Relaxed surfaces of ThSb4Sc2La (R-3m)

Miller indices refer to the conventional cell with roughly a = 4.4 Å, c = 42.8 Å. A slab's termination, or an adsorbate's site, needn't be the most stable one. Unless it was free, the lattice is the bulk crystal's, which may come from another functional.

A (01-18) slab (4 La, 16 Sb, 8 Sc and 4 Th atoms), relaxed in r2SCAN:
32
Lattice="4.3867 0 0 0 17.4101 0 0 0 25.1778" pbc="T T F"
Sb 0 4.064 7.707
Sb 0 12.904 7.776
Sb 0 0.021 7.94
La 2.193 6.484 7.937
Sb 0 8.862 7.879
Sc 2.193 2.097 8.145
Sc 2.193 10.834 8.175
Th 2.193 15.18 8.171
Sc 0 8.647 10.932
Sb 2.193 1.907 10.996
La 0 4.281 10.986
Sb 2.193 10.67 11.011
Th 0 12.963 11.028
Sb 2.193 6.644 11.106
Sc 0 17.323 11.066
Sb 2.193 15.277 11.241
Sb 0 8.49 13.937
Sc 2.193 6.445 14.111
Th 2.193 10.804 14.15
Sb 0 17.123 14.071
La 2.193 2.076 14.192
Sb 0 4.45 14.182
Sb 0 13.097 14.167
Sc 2.193 15.12 14.246
Sc 0 4.26 17.033
Th 0 8.588 17.007
Sc 0 12.933 17.003
Sb 2.193 6.336 17.238
La 0 17.283 17.241
Sb 2.193 14.906 17.299
Sb 2.193 10.864 17.402
Sb 2.193 2.294 17.471

A (0 1 -1 11) slab (8 La, 32 Sb, 16 Sc and 8 Th atoms), relaxed in r2SCAN:
64
Lattice="8.7734 0 0 2.1933 19.8625 0 0 0 26.4726" pbc="T T F"
La 8.77 15.798 7.825
Sb 2.253 17.708 8.108
Sb 6.521 17.718 8.106
Sb 4.394 1.769 8.695
Sb 8.767 1.772 8.686
Sc 4.381 19.573 8.725
Sc 8.781 19.583 8.743
Th 2.195 3.89 9.498
Th 6.58 3.908 9.503
Sb 4.384 6.132 9.624
Sb 8.777 6.125 9.654
Sb 4.387 10.063 9.947
Sb 8.773 10.084 9.923
Sc 2.191 8.087 10.135
Sc 6.583 8.087 10.134
La 2.22 12.386 10.429
La 6.553 12.386 10.43
Sb 4.387 14.747 10.729
Sb 8.772 14.761 10.76
Sc 2.25 16.796 10.992
Sc 6.522 16.796 10.989
Sb 4.387 18.822 11.467
Sb 8.773 18.816 11.482
Th 4.384 1.227 11.903
Th 8.777 1.229 11.9
Sb 2.198 3.462 12.549
Sb 6.576 3.46 12.55
Sc 4.386 5.484 12.698
Sc 8.774 5.481 12.754
Sb 2.197 7.47 12.934
Sb 6.577 7.47 12.933
La 4.386 9.809 13.248
La 8.774 9.815 13.225
Sb 2.19 12.153 13.539
Sb 6.584 12.154 13.54
Sc 4.386 14.143 13.719
Sc 8.774 14.14 13.775
Sb 2.189 16.162 13.924
Sb 6.584 16.164 13.923
Th 4.384 18.394 14.572
Th 8.776 18.397 14.57
Sb 4.387 0.808 14.991
Sb 8.773 0.802 15.006
Sc 2.137 2.828 15.48
Sc 6.639 2.828 15.483
Sb 4.388 4.862 15.713
Sb 8.774 4.877 15.743
La 2.166 7.237 16.044
La 6.607 7.237 16.042
Sc 2.195 11.537 16.338
Sc 6.577 11.537 16.338
Sb 4.387 9.54 16.55
Sb 8.773 9.56 16.526
Sb 4.383 13.499 16.819
Sb 8.776 13.491 16.848
Th 2.192 15.734 16.975
Th 6.581 15.716 16.969
Sc 4.379 0.04 17.73
Sc 0.005 0.05 17.748
Sb 4.393 17.852 17.786
Sb 8.766 17.854 17.778
Sb 2.134 1.915 18.364
Sb 6.639 1.906 18.366
La 4.39 3.826 18.648
